Relaxed structures: Fm-3m ThN(100) on Pbca ZnAs(100)

4 cells of ThN(100) on 1 of ZnAs(100), with [01-1] along [010]; the film is strained by +3.2% and −1.1% in the plane and −0.5% along its normal. The learned potential PET-MAD placed the film on the substrate, for up to three pairs of terminations. DFT then relaxed up to 6 Å on each side of the interface, with the rest of the substrate held and the rest of the film rigid, and the same atoms of each slab alone.

The interface (32 As, 20 N, 20 Th and 32 Zn atoms), relaxed in r2SCAN+rVV10:
104
Lattice="7.2148 0 0 0 7.5307 0 0 0 48" pbc="T T F"
As 6.649 0.799 7.029
As 4.177 4.56 7.024
Zn 0.923 2.309 8.128
Zn 2.693 6.079 8.12
Zn 4.716 1.163 8.439
Zn 6.116 4.926 8.429
As 3.153 3.084 8.701
As 0.464 6.848 8.701
As 6.699 3.058 10.085
As 4.129 6.817 10.084
Zn 0.83 0.99 10.711
Zn 2.783 4.752 10.708
Zn 4.444 2.757 11.041
Zn 6.385 6.522 11.039
As 3.075 0.784 11.675
As 0.539 4.55 11.675
As 6.681 0.765 12.914
As 4.141 4.53 12.914
Zn 0.836 2.761 13.471
Zn 2.771 6.526 13.471
Zn 4.444 1.005 13.912
Zn 6.379 4.77 13.912
As 3.074 3.001 14.469
As 0.534 6.766 14.469
As 6.681 3.001 15.745
As 4.141 6.766 15.745
Zn 0.836 1.005 16.302
Zn 2.771 4.77 16.302
Zn 4.444 2.761 16.742
Zn 6.379 6.526 16.742
As 3.074 0.765 17.299
As 0.534 4.53 17.299
As 6.681 0.765 18.575
As 4.141 4.53 18.575
Zn 0.836 2.761 19.132
Zn 2.771 6.526 19.132
Zn 4.444 1.005 19.573
Zn 6.379 4.77 19.573
As 3.074 3.001 20.13
As 0.534 6.766 20.13
As 6.681 3.001 21.406
As 4.141 6.766 21.406
Zn 0.836 1.005 21.963
Zn 2.771 4.77 21.963
Zn 4.444 2.761 22.403
Zn 6.379 6.526 22.403
As 3.074 0.765 22.96
As 0.534 4.53 22.96
As 6.682 0.769 24.235
As 4.144 4.536 24.228
Zn 0.804 2.773 24.825
Zn 2.783 6.532 24.831
Zn 4.441 1.039 25.203
Zn 6.38 4.815 25.22
As 3.062 3.017 25.752
As 0.533 6.793 25.789
As 6.744 3.023 27.135
As 4.099 6.786 27.106
Zn 0.692 0.924 27.793
Zn 2.943 4.685 27.766
Zn 4.437 2.778 27.898
Zn 6.361 6.591 27.994
As 2.969 0.776 28.633
As 0.67 4.602 28.589
Th 0.041 2.807 30.966
Th 3.688 2.933 30.975
Th 3.857 6.582 30.953
Th 0.273 6.684 30.964
N 5.622 1.116 31.314
N 5.417 4.662 31.311
N 2.177 4.918 31.338
N 1.724 1.038 31.365
N 0.133 2.881 33.471
N 3.757 2.916 33.484
N 3.773 6.649 33.465
N 0.155 6.673 33.465
Th 5.539 0.991 33.647
Th 1.939 4.774 33.646
Th 5.585 4.776 33.646
Th 1.965 1.019 33.655
N 1.952 1.015 36.195
N 5.559 1.015 36.195
Th 0.148 2.898 36.195
Th 3.755 2.898 36.195
N 1.952 4.781 36.195
N 5.559 4.781 36.195
Th 0.148 6.663 36.195
Th 3.755 6.663 36.195
Th 1.954 1.013 38.683
Th 5.562 1.013 38.683
Th 1.954 4.779 38.683
Th 5.562 4.779 38.683
N 0.15 2.898 38.825
N 3.757 2.898 38.825
N 0.15 6.663 38.825
N 3.757 6.663 38.825
N 1.955 1.019 41.113
N 5.562 1.019 41.113
N 1.955 4.784 41.113
N 5.562 4.784 41.113
Th 0.151 2.894 41.183
Th 3.758 2.894 41.183
Th 0.151 6.66 41.183
Th 3.758 6.66 41.183

The strained slab of Fm-3m ThN(100) alone (20 N and 20 Th atoms), relaxed in r2SCAN+rVV10:
40
Lattice="7.2148 0 0 0 7.5307 0 0 0 23.04" pbc="T T F"
N 2.006 1.281 6.46
N 5.61 1.3 6.46
Th 0.194 3.169 6.48
Th 3.807 3.168 6.48
N 5.613 5.046 6.46
N 2.002 5.065 6.46
Th 0.2 6.933 6.48
Th 3.801 6.935 6.48
N 0.199 3.169 8.875
N 3.803 3.169 8.875
N 0.196 6.935 8.875
N 3.807 6.934 8.875
Th 2.001 1.287 9.006
Th 5.609 1.286 9.006
Th 2.001 5.051 9.006
Th 5.609 5.052 9.006
N 2.002 1.286 11.52
N 5.609 1.286 11.52
Th 0.198 3.169 11.52
Th 3.805 3.169 11.52
N 2.002 5.051 11.52
N 5.609 5.051 11.52
Th 0.198 6.934 11.52
Th 3.805 6.934 11.52
Th 2.004 1.284 14.008
Th 5.611 1.284 14.008
Th 2.004 5.049 14.008
Th 5.611 5.049 14.008
N 0.2 3.168 14.149
N 3.807 3.168 14.149
N 0.2 6.934 14.149
N 3.807 6.934 14.149
N 2.005 1.29 16.437
N 5.612 1.29 16.437
N 2.005 5.055 16.437
N 5.612 5.055 16.437
Th 0.201 3.165 16.507
Th 3.808 3.165 16.507
Th 0.201 6.93 16.507
Th 3.808 6.93 16.507
